Relaxed structures: Pm-3m VRh3(110) on P2/c Lu2WO6(001)

2 cells of VRh3(110) on 1 of Lu2WO6(001), with [1-10] along [010]; the film is strained by −1.1% and −2.3% in the plane and +1.1% along its normal. The learned potential PET-MAD placed the film on the substrate, for up to three pairs of terminations. DFT then relaxed up to 6 Å on each side of the interface, with the rest of the substrate held and the rest of the film rigid, and the same atoms of each slab alone.

The interface (16 Lu, 48 O, 30 Rh, 10 V and 8 W atoms), relaxed in r2SCAN+rVV10:
112
Lattice="5.2086 0 0 0 7.4543 0 0 0 48" pbc="T T F"
O 1.168 1.781 7.079
O 5.042 6.751 7.222
O 3.694 3.152 7.326
Lu 1.858 3.941 7.458
O 2.34 6.14 7.486
W 1.247 0.182 7.857
O 0.281 4.489 8.987
O 2.74 0.702 9.093
Lu 3.921 6.093 9.117
Lu 4.202 2.48 9.207
O 0.215 0.376 9.444
O 2.709 4.088 9.519
O 0.749 2.714 10.73
W 1.251 4.483 10.762
O 2.399 6.123 10.821
Lu 1.681 0.713 11.117
O 5.024 5.592 11.155
O 3.381 2.053 11.433
O 1.823 4.286 12.524
O 0.165 0.738 12.709
Lu 3.568 5.606 12.813
O 2.797 0.177 13.083
W 3.932 1.838 13.18
O 4.481 3.596 13.18
O 2.504 2.248 14.436
O 5.023 5.966 14.391
Lu 1.242 0.15 14.651
Lu 0.957 3.877 14.651
O 5.023 1.788 14.911
O 2.504 5.506 14.866
O 4.481 4.158 16.122
W 3.932 5.916 16.122
O 2.797 0.123 16.219
Lu 3.568 2.148 16.489
O 0.165 7.016 16.592
O 1.823 3.468 16.778
O 3.386 5.717 17.889
O 5.043 2.169 18.075
Lu 1.641 7.037 18.178
O 2.411 1.608 18.448
W 1.277 3.269 18.545
O 0.727 5.027 18.545
O 2.705 3.679 19.801
O 0.185 7.397 19.756
Lu 3.966 1.581 20.016
Lu 4.252 5.308 20.016
O 2.705 6.937 20.231
O 0.185 3.219 20.276
O 0.727 5.589 21.487
W 1.277 7.347 21.487
O 2.411 1.554 21.584
Lu 1.641 3.579 21.854
O 5.043 0.992 21.957
O 3.386 4.899 22.143
O 1.823 7.18 23.263
O 0.138 3.548 23.433
Lu 3.593 1.019 23.593
O 2.782 3.024 23.817
W 3.932 4.702 23.884
O 4.482 6.454 23.889
O 2.489 5.139 25.079
O 5.039 1.302 25.209
Lu 1.199 2.99 25.348
Lu 0.941 6.773 25.378
O 5.034 4.688 25.609
O 2.545 0.843 25.706
O 2.874 3.081 26.76
W 3.837 1.439 27.017
Lu 3.503 5.055 27.068
O 4.609 7.02 27.178
O 0.268 2.471 27.327
O 1.689 6.197 27.409
Rh 3.043 7.136 28.738
V 0.559 6.715 28.847
Rh 2.959 2.995 28.97
V 0.449 2.971 29.074
Rh 4.45 4.987 29.951
Rh 4.364 1.226 30.227
Rh 1.735 1.172 30.313
Rh 1.83 5.001 30.279
V 3.042 3.082 31.518
Rh 0.429 3.127 31.602
Rh 0.389 6.781 31.579
V 3.041 6.79 31.61
Rh 1.715 1.221 32.935
Rh 4.323 1.237 32.921
Rh 4.304 4.951 32.924
Rh 1.699 4.964 32.953
V 0.415 3.089 34.27
Rh 3.019 3.089 34.27
V 0.415 6.816 34.27
Rh 3.019 6.816 34.27
Rh 1.717 1.226 35.618
Rh 4.321 1.226 35.618
Rh 1.717 4.953 35.618
Rh 4.321 4.953 35.618
Rh 0.414 3.09 36.926
Rh 0.414 6.817 36.926
V 3.021 3.089 36.979
V 3.021 6.816 36.979
Rh 1.72 1.226 38.268
Rh 4.32 1.225 38.269
Rh 1.72 4.953 38.268
Rh 4.32 4.952 38.269
Rh 3.019 3.088 39.572
Rh 3.019 6.816 39.572
V 0.415 3.089 39.707
V 0.415 6.816 39.707
Rh 1.688 1.222 40.879
Rh 4.356 1.225 40.878
Rh 1.688 4.949 40.879
Rh 4.356 4.952 40.878

The strained slab of Pm-3m VRh3(110) alone (30 Rh and 10 V atoms), relaxed in r2SCAN+rVV10:
40
Lattice="5.2086 0 0 0 7.4543 0 0 0 25.6" pbc="T T F"
Rh 3.028 3.096 6.829
Rh 3.028 6.824 6.829
V 0.424 3.097 7.023
V 0.424 6.824 7.023
Rh 1.72 1.233 8.014
Rh 4.335 1.233 8.015
Rh 1.72 4.96 8.014
Rh 4.335 4.96 8.015
Rh 0.423 3.096 9.43
Rh 0.423 6.824 9.43
V 3.029 3.097 9.462
V 3.029 6.824 9.462
Rh 1.723 1.233 10.798
Rh 4.333 1.233 10.798
Rh 1.723 4.96 10.798
Rh 4.333 4.96 10.798
V 0.424 3.097 12.144
Rh 3.028 3.097 12.144
V 0.424 6.824 12.144
Rh 3.028 6.824 12.144
Rh 1.726 1.233 13.492
Rh 4.331 1.233 13.492
Rh 1.726 4.96 13.492
Rh 4.331 4.96 13.492
Rh 0.424 3.097 14.8
Rh 0.424 6.824 14.8
V 3.03 3.096 14.853
V 3.03 6.823 14.853
Rh 1.729 1.233 16.142
Rh 4.329 1.232 16.142
Rh 1.729 4.96 16.142
Rh 4.329 4.959 16.142
Rh 3.029 3.096 17.446
Rh 3.029 6.823 17.446
V 0.424 3.096 17.581
V 0.424 6.823 17.581
Rh 1.697 1.229 18.752
Rh 4.365 1.233 18.751
Rh 1.697 4.956 18.752
Rh 4.365 4.96 18.751

The interface (16 Lu, 48 O, 30 Rh, 10 V and 8 W atoms), relaxed in r2SCAN+rVV10:
112
Lattice="5.2086 0 0 0 7.4543 0 0 0 50.4" pbc="T T F"
O 2.037 0.87 7.696
O 0.066 6.546 8.858
W 1.328 0.436 9.186
Lu 1.212 4.472 9.183
O 0.496 2.238 9.258
O 2.45 6.17 9.276
O 2.64 0.897 10.579
O 5.128 4.483 10.74
Lu 3.919 6.3 10.779
O 2.451 4.023 10.949
Lu 4.263 2.369 10.984
O 0.094 0.431 11.151
W 1.252 4.483 12.415
O 2.458 6.103 12.443
O 0.687 2.741 12.457
Lu 1.588 0.678 12.682
O 5.108 5.643 12.87
O 3.339 2.046 13.059
O 1.823 4.286 14.153
O 0.165 0.738 14.338
Lu 3.568 5.606 14.442
O 2.797 0.177 14.711
W 3.932 1.838 14.808
O 4.481 3.596 14.809
O 5.023 5.966 16.019
O 2.504 2.248 16.064
Lu 1.242 0.15 16.28
Lu 0.957 3.877 16.28
O 5.023 1.788 16.54
O 2.504 5.506 16.495
O 2.797 0.123 17.848
O 4.481 4.158 17.75
W 3.932 5.916 17.751
Lu 3.568 2.148 18.117
O 0.165 7.016 18.221
O 1.823 3.468 18.406
O 3.386 5.717 19.518
O 5.043 2.169 19.703
Lu 1.641 7.037 19.807
O 2.411 1.608 20.077
W 1.277 3.269 20.174
O 0.727 5.027 20.174
O 2.705 3.679 21.43
O 0.185 7.397 21.385
Lu 3.966 1.581 21.645
Lu 4.252 5.308 21.645
O 0.185 3.219 21.905
O 2.705 6.937 21.86
O 0.727 5.589 23.116
W 1.277 7.347 23.116
O 2.411 1.554 23.213
Lu 1.641 3.579 23.483
O 5.043 0.992 23.586
O 3.386 4.899 23.771
O 1.857 7.138 24.874
O 0.162 3.668 25.079
Lu 3.621 1.054 25.211
O 2.768 3.058 25.474
W 3.905 4.708 25.527
O 4.421 6.459 25.551
O 0.07 1.293 26.458
O 2.481 5.116 26.827
Lu 0.921 6.857 26.938
Lu 1.144 2.97 26.998
O 4.998 4.677 27.301
O 2.52 1.049 27.381
O 4.498 7.07 28.546
Lu 3.506 5.079 28.717
O 4.865 2.375 28.803
W 3.55 1.189 28.959
O 2.294 3.143 28.974
O 1.908 6.611 29.061
V 1.908 3.2 30.735
Rh 4.685 3.201 30.767
V 1.797 6.81 30.787
Rh 4.519 6.924 30.772
Rh 3.106 1.325 31.772
Rh 3.159 4.991 31.887
Rh 0.564 1.29 32.12
Rh 0.587 5.038 32.103
V 4.54 6.894 33.322
V 4.509 3.145 33.378
Rh 1.942 3.153 33.413
Rh 1.97 6.903 33.413
Rh 3.262 1.308 34.71
Rh 0.66 5.029 34.741
Rh 3.259 5.026 34.713
Rh 0.662 1.297 34.754
V 1.954 3.162 36.065
Rh 4.558 3.162 36.065
V 1.954 6.889 36.065
Rh 4.558 6.889 36.065
Rh 0.652 1.298 37.413
Rh 3.256 1.298 37.413
Rh 0.652 5.026 37.413
Rh 3.256 5.026 37.413
Rh 1.954 3.163 38.721
Rh 1.954 6.89 38.721
V 4.56 3.162 38.773
V 4.56 6.889 38.773
Rh 0.65 1.298 40.063
Rh 3.259 1.299 40.063
Rh 0.65 5.025 40.063
Rh 3.259 5.026 40.063
Rh 4.558 3.161 41.367
Rh 4.558 6.888 41.367
V 1.954 3.162 41.502
V 1.954 6.889 41.502
Rh 0.687 1.298 42.672
Rh 3.227 1.295 42.673
Rh 0.687 5.025 42.672
Rh 3.227 5.022 42.673

The interface (16 Lu, 48 O, 30 Rh, 10 V and 8 W atoms), relaxed in r2SCAN+rVV10:
112
Lattice="5.2086 0 0 0 7.4543 0 0 0 48" pbc="T T F"
O 1.168 1.781 6.972
O 5.042 6.751 7.114
O 3.694 3.152 7.219
Lu 1.858 3.941 7.351
O 2.34 6.14 7.378
W 1.247 0.182 7.75
O 0.281 4.489 8.879
O 2.74 0.702 8.986
Lu 3.921 6.093 9.009
Lu 4.202 2.48 9.099
O 0.215 0.376 9.337
O 2.709 4.088 9.412
O 0.749 2.714 10.623
W 1.251 4.483 10.655
O 2.399 6.123 10.714
Lu 1.681 0.713 11.01
O 5.024 5.592 11.047
O 3.381 2.053 11.325
O 1.823 4.286 12.417
O 0.165 0.738 12.602
Lu 3.568 5.606 12.706
O 2.797 0.177 12.975
W 3.932 1.838 13.072
O 4.481 3.596 13.072
O 2.504 2.248 14.328
O 5.023 5.966 14.283
Lu 1.242 0.15 14.543
Lu 0.957 3.877 14.543
O 5.023 1.788 14.804
O 2.504 5.506 14.759
O 4.481 4.158 16.014
W 3.932 5.916 16.015
O 2.797 0.123 16.112
Lu 3.568 2.148 16.381
O 0.165 7.016 16.485
O 1.823 3.468 16.67
O 3.386 5.717 17.782
O 5.043 2.169 17.967
Lu 1.641 7.037 18.071
O 2.411 1.608 18.34
W 1.277 3.269 18.438
O 0.727 5.027 18.438
O 0.185 7.397 19.648
O 2.705 3.679 19.693
Lu 3.966 1.581 19.909
Lu 4.252 5.308 19.909
O 2.705 6.937 20.124
O 0.185 3.219 20.169
O 0.727 5.589 21.38
W 1.277 7.347 21.38
O 2.411 1.554 21.477
Lu 1.641 3.579 21.746
O 5.043 0.992 21.85
O 3.386 4.899 22.035
O 1.818 7.165 23.152
O 0.153 3.557 23.33
Lu 3.565 1.02 23.46
O 2.792 3.032 23.697
W 3.944 4.705 23.78
O 4.463 6.469 23.802
O 2.499 5.077 25.002
O 4.984 1.358 25.115
Lu 1.232 3.022 25.265
Lu 0.968 6.767 25.313
O 2.492 0.971 25.522
O 5.033 4.695 25.495
W 3.871 1.426 26.837
O 2.704 3.035 26.922
O 4.519 7.066 26.875
Lu 3.531 5.081 26.986
O 0.062 2.585 27.156
O 1.832 6.235 27.201
Rh 2.262 3.153 29.014
Rh 2.102 6.991 29.01
Rh 4.7 7.077 28.979
Rh 4.828 3.152 29.053
V 3.446 1.341 30.237
Rh 0.866 5.097 30.325
V 3.476 5.081 30.267
Rh 0.881 1.362 30.439
Rh 4.772 6.951 31.649
Rh 2.167 3.249 31.671
Rh 4.775 3.25 31.665
Rh 2.171 6.955 31.67
V 0.863 5.094 32.915
V 0.871 1.367 32.963
Rh 3.476 1.374 33.005
Rh 3.475 5.104 33.011
Rh 2.173 3.235 34.337
Rh 4.777 3.235 34.337
Rh 2.173 6.962 34.337
Rh 4.777 6.962 34.337
Rh 0.871 1.372 35.685
V 3.475 1.372 35.685
Rh 0.871 5.099 35.685
V 3.475 5.099 35.685
Rh 2.171 3.235 37.023
Rh 4.777 3.235 37.022
Rh 2.171 6.962 37.023
Rh 4.777 6.962 37.022
V 0.871 1.372 38.367
Rh 3.474 1.372 38.373
V 0.871 5.099 38.367
Rh 3.474 5.099 38.373
Rh 2.176 3.235 39.765
Rh 4.769 3.233 39.766
Rh 2.176 6.962 39.765
Rh 4.769 6.96 39.766
V 3.476 1.371 40.826
V 3.476 5.098 40.826
Rh 0.868 1.37 40.98
Rh 0.868 5.097 40.98

The strained slab of Pm-3m VRh3(110) alone (30 Rh and 10 V atoms), relaxed in r2SCAN+rVV10:
40
Lattice="5.2086 0 0 0 7.4543 0 0 0 25.6" pbc="T T F"
Rh 2.259 3.305 6.832
Rh 4.788 3.305 6.833
Rh 2.259 7.032 6.832
Rh 4.788 7.032 6.833
V 3.524 1.442 8.027
V 3.524 5.169 8.027
Rh 0.92 1.442 8.14
Rh 0.92 5.169 8.14
Rh 2.218 3.305 9.455
Rh 4.83 3.305 9.455
Rh 2.218 7.032 9.455
Rh 4.83 7.032 9.455
V 0.92 1.442 10.752
Rh 3.524 1.442 10.791
V 0.92 5.169 10.752
Rh 3.524 5.169 10.791
Rh 2.221 3.305 12.109
Rh 4.826 3.305 12.109
Rh 2.221 7.032 12.109
Rh 4.826 7.032 12.109
Rh 0.919 1.442 13.457
V 3.524 1.442 13.457
Rh 0.919 5.169 13.457
V 3.524 5.169 13.457
Rh 2.219 3.305 14.795
Rh 4.826 3.305 14.794
Rh 2.219 7.032 14.795
Rh 4.826 7.032 14.794
V 0.919 1.442 16.139
Rh 3.522 1.442 16.145
V 0.919 5.169 16.139
Rh 3.522 5.169 16.145
Rh 2.225 3.305 17.537
Rh 4.817 3.303 17.537
Rh 2.225 7.032 17.537
Rh 4.817 7.03 17.537
V 3.525 1.441 18.598
V 3.525 5.168 18.598
Rh 0.917 1.44 18.752
Rh 0.917 5.167 18.752
